Relaxed structures: R-3m Bi3Se4(0001) on F-43m BN(110)

6 cells of Bi3Se4(0001) on 10 of BN(110), with [2-1-10] along [3-32]; the film is strained by −1.7% and −3.6% in the plane and +4.4% along its normal. The learned potential PET-MAD placed the film on the substrate, for up to three pairs of terminations. DFT then relaxed up to 6 Å on each side of the interface, with the rest of the substrate held and the rest of the film rigid, and the same atoms of each slab alone.

The interface (110 B, 18 Bi, 110 N and 24 Se atoms), relaxed in r2SCAN+rVV10:
262
Lattice="-7.6592 3.6106 0 -2.5531 -10.8317 0 0 0 40.32" pbc="T T F"
N -6.383 -8.067 7.059
N -3.83 -8.067 7.059
N -8.936 -4.457 7.059
N -6.383 -4.457 7.059
N -3.83 -4.457 7.059
N -1.277 -4.457 7.059
N -6.383 -0.846 7.059
N -3.83 -0.846 7.059
N -1.277 -0.846 7.059
N -6.383 2.765 7.059
B -7.66 -7.411 7.279
B -5.107 -7.411 7.279
B -2.554 -7.411 7.279
B -7.66 -3.8 7.279
B -5.107 -3.8 7.279
B -2.554 -3.8 7.279
B -7.66 -0.19 7.279
B -5.107 -0.19 7.279
B -2.554 -0.19 7.279
B -7.66 3.421 7.279
N -2.553 -9.908 8.3
B -3.83 -9.031 8.282
N -7.66 -6.298 8.3
N -5.106 -6.298 8.3
N -2.553 -6.298 8.3
B -8.936 -5.42 8.282
B -6.383 -5.42 8.282
B -3.83 -5.42 8.282
B -1.277 -5.42 8.282
N -7.66 -2.687 8.3
N -5.106 -2.687 8.3
N -2.553 -2.687 8.3
B -6.383 -1.809 8.282
B -3.83 -1.809 8.282
B -1.277 -1.809 8.282
N -7.66 0.923 8.3
N -5.106 0.923 8.3
N -2.553 0.923 8.3
B -6.383 1.801 8.282
B -3.83 1.801 8.282
N -6.383 -8.125 9.607
N -3.83 -8.125 9.607
B -7.659 -7.225 9.623
B -5.106 -7.225 9.623
B -2.553 -7.225 9.623
N -8.936 -4.515 9.607
N -6.383 -4.515 9.607
N -3.83 -4.515 9.607
N -1.277 -4.515 9.607
B -7.659 -3.614 9.623
B -5.106 -3.614 9.623
B -2.553 -3.614 9.623
N -6.383 -0.904 9.607
N -3.83 -0.904 9.607
N -1.277 -0.904 9.607
B -7.659 -0.004 9.623
B -5.106 -0.004 9.623
B -2.553 -0.004 9.623
N -6.383 2.706 9.607
B -7.659 3.607 9.623
N -2.553 -9.929 10.876
B -3.83 -9.026 10.876
N -7.659 -6.319 10.876
N -5.106 -6.319 10.876
N -2.553 -6.319 10.876
B -8.936 -5.416 10.876
B -6.383 -5.416 10.876
B -3.83 -5.416 10.876
B -1.277 -5.416 10.876
N -7.659 -2.708 10.876
N -5.106 -2.708 10.876
N -2.553 -2.708 10.876
B -6.383 -1.805 10.876
B -3.83 -1.805 10.876
B -1.276 -1.805 10.876
N -7.659 0.903 10.876
N -5.106 0.903 10.876
N -2.553 0.903 10.876
B -6.383 1.805 10.876
B -3.83 1.805 10.876
N -6.383 -8.124 12.152
N -3.83 -8.124 12.152
B -7.659 -7.221 12.152
B -5.106 -7.221 12.152
B -2.553 -7.221 12.152
N -8.936 -4.513 12.152
N -6.383 -4.513 12.152
N -3.83 -4.513 12.152
N -1.276 -4.513 12.152
B -7.659 -3.611 12.152
B -5.106 -3.611 12.152
B -2.553 -3.611 12.152
N -6.383 -0.903 12.152
N -3.83 -0.903 12.152
N -1.276 -0.903 12.152
B -7.659 0 12.152
B -5.106 0 12.152
B -2.553 0 12.152
B 0 0 12.152
N -6.383 2.708 12.152
N -2.553 -9.929 13.429
B -3.83 -9.026 13.429
N -7.659 -6.319 13.429
N -5.106 -6.319 13.429
N -2.553 -6.319 13.429
B -8.936 -5.416 13.429
B -6.383 -5.416 13.429
B -3.83 -5.416 13.429
B -1.277 -5.416 13.429
N -7.659 -2.708 13.429
N -5.106 -2.708 13.429
N -2.553 -2.708 13.429
B -6.383 -1.805 13.429
B -3.83 -1.805 13.429
B -1.276 -1.805 13.429
N -7.659 0.903 13.429
N -5.106 0.903 13.429
N -2.553 0.903 13.429
B -6.383 1.805 13.429
B -3.83 1.805 13.429
N -6.383 -8.124 14.705
N -3.83 -8.124 14.705
B -7.659 -7.221 14.705
B -5.106 -7.221 14.705
B -2.553 -7.221 14.705
N -8.936 -4.513 14.705
N -6.383 -4.513 14.705
N -3.83 -4.513 14.705
N -1.276 -4.513 14.705
B -7.659 -3.611 14.705
B -5.106 -3.611 14.705
B -2.553 -3.611 14.705
N -6.383 -0.903 14.705
N -3.83 -0.903 14.705
N -1.276 -0.903 14.705
B -7.659 0 14.705
B -5.106 0 14.705
B -2.553 0 14.705
B 0 0 14.705
N -6.383 2.708 14.705
N -2.553 -9.929 15.982
B -3.83 -9.026 15.982
N -7.659 -6.319 15.982
N -5.106 -6.319 15.982
N -2.553 -6.319 15.982
B -8.936 -5.416 15.982
B -6.383 -5.416 15.982
B -3.83 -5.416 15.982
B -1.276 -5.416 15.982
N -7.659 -2.708 15.982
N -5.106 -2.708 15.982
N -2.553 -2.708 15.982
B -6.383 -1.805 15.982
B -3.83 -1.805 15.982
B -1.276 -1.805 15.982
N -7.659 0.903 15.982
N -5.106 0.903 15.982
N -2.553 0.903 15.982
B -6.383 1.805 15.982
B -3.83 1.805 15.982
B -7.661 -7.228 17.241
B -5.106 -7.23 17.241
B -2.554 -7.23 17.244
B -7.657 -3.62 17.245
B -5.103 -3.618 17.241
B -2.554 -3.619 17.24
N -3.829 -0.909 17.248
B -7.66 -0.008 17.244
B -5.106 -0.009 17.24
B -2.552 -0.008 17.242
B -7.657 3.603 17.245
N -6.385 -8.127 17.251
N -3.83 -8.131 17.253
N -8.935 -4.518 17.255
N -6.379 -4.518 17.252
N -3.828 -4.521 17.251
N -1.279 -4.518 17.254
N -6.383 -0.906 17.252
N -1.275 -0.907 17.254
N -6.382 2.703 17.255
N -2.553 -9.914 18.57
B -3.83 -9.037 18.589
N -7.658 -6.304 18.563
N -5.105 -6.301 18.56
N -2.55 -6.301 18.564
B -8.935 -5.427 18.591
B -6.381 -5.426 18.586
B -3.827 -5.427 18.585
N -7.658 -2.692 18.568
N -5.108 -2.693 18.563
N -2.55 -2.693 18.56
B -8.934 -1.815 18.589
B -6.383 -1.815 18.586
B -3.829 -1.817 18.579
B -1.274 -1.817 18.59
N -7.655 0.919 18.567
N -5.103 0.918 18.559
N -2.553 0.918 18.562
B -6.379 1.794 18.588
B -3.828 1.796 18.581
B -7.656 -7.406 19.597
B -5.104 -7.406 19.587
B -2.551 -7.402 19.597
B -7.655 -3.793 19.608
B -5.104 -3.796 19.591
B -2.552 -3.794 19.592
B -7.657 -0.182 19.607
B -5.103 -0.186 19.587
B -2.551 -0.186 19.589
B -7.659 3.427 19.606
N -6.378 -8.073 19.792
N -3.829 -8.065 19.804
N -8.935 -4.457 19.809
N -6.377 -4.464 19.804
N -3.828 -4.458 19.795
N -1.277 -4.46 19.807
N -3.827 -0.852 19.788
N -6.377 -0.849 19.808
N -1.278 -0.849 19.81
N -6.38 2.762 19.808
Se -3.039 -9.368 22.921
Se -7.319 -3.242 22.928
Se -7.731 0.914 22.903
Se -6.897 -7.438 22.968
Se -3.454 -5.153 22.97
Se -3.894 -0.876 23.021
Bi -2.032 -7.168 24.392
Bi -5.872 -5.33 24.405
Bi -2.446 -2.974 24.407
Bi -6.321 -1.106 24.392
Bi -2.877 1.272 24.41
Bi -6.731 3.092 24.38
Se -4.486 -7.278 26.413
Se -8.307 -5.513 26.43
Se -4.902 -3.068 26.424
Se -8.744 -1.306 26.415
Se -1.516 -0.679 26.401
Se -5.325 1.127 26.435
Bi -3.057 -9.337 28.1
Bi -6.887 -7.532 28.1
Bi -3.483 -5.125 28.1
Bi -7.312 -3.32 28.1
Bi -3.908 -0.913 28.1
Bi -7.738 0.893 28.1
Se -2.077 -7.117 29.809
Se -5.907 -5.312 29.809
Se -2.503 -2.905 29.809
Se -6.333 -1.1 29.809
Se -2.929 1.307 29.809
Se -6.758 3.113 29.809
Bi -4.507 -7.302 31.86
Bi -8.337 -5.497 31.86
Bi -4.933 -3.09 31.86
Bi -8.762 -1.285 31.86
Bi -1.529 -0.683 31.86
Bi -5.358 1.123 31.86
Se -3.09 -9.3 33.336
Se -6.92 -7.494 33.336
Se -3.516 -5.087 33.336
Se -7.345 -3.282 33.336
Se -3.941 -0.875 33.336
Se -7.771 0.93 33.336

The strained slab of R-3m Bi3Se4(0001) alone (18 Bi and 24 Se atoms), relaxed in r2SCAN+rVV10:
42
Lattice="-7.6592 3.6106 0 -2.5531 -10.8317 0 0 0 24" pbc="T T F"
Se -3.024 -9.294 6.826
Se -6.854 -7.489 6.826
Se -3.45 -5.082 6.826
Se -7.279 -3.276 6.826
Se -3.875 -0.869 6.826
Se -7.705 0.936 6.826
Bi -2.031 -7.115 8.273
Bi -5.861 -5.309 8.273
Bi -2.457 -2.902 8.273
Bi -6.286 -1.097 8.273
Bi -2.882 1.31 8.273
Bi -6.712 3.115 8.273
Se -4.471 -7.266 10.302
Se -8.301 -5.46 10.302
Se -4.896 -3.053 10.302
Se -8.726 -1.248 10.302
Se -1.492 -0.646 10.302
Se -5.322 1.159 10.302
Bi -3.06 -9.286 11.999
Bi -6.89 -7.481 11.999
Bi -3.486 -5.074 11.999
Bi -7.315 -3.268 11.999
Bi -3.911 -0.861 11.999
Bi -7.741 0.944 11.999
Se -2.08 -7.066 13.707
Se -5.91 -5.261 13.707
Se -2.506 -2.854 13.707
Se -6.335 -1.048 13.707
Se -2.931 1.359 13.707
Se -6.761 3.164 13.707
Bi -4.51 -7.251 15.759
Bi -8.34 -5.446 15.759
Bi -4.936 -3.039 15.759
Bi -8.765 -1.233 15.759
Bi -1.531 -0.631 15.759
Bi -5.361 1.174 15.759
Se -3.093 -9.248 17.235
Se -6.923 -7.443 17.235
Se -3.519 -5.036 17.235
Se -7.348 -3.231 17.235
Se -3.944 -0.824 17.235
Se -7.774 0.982 17.235
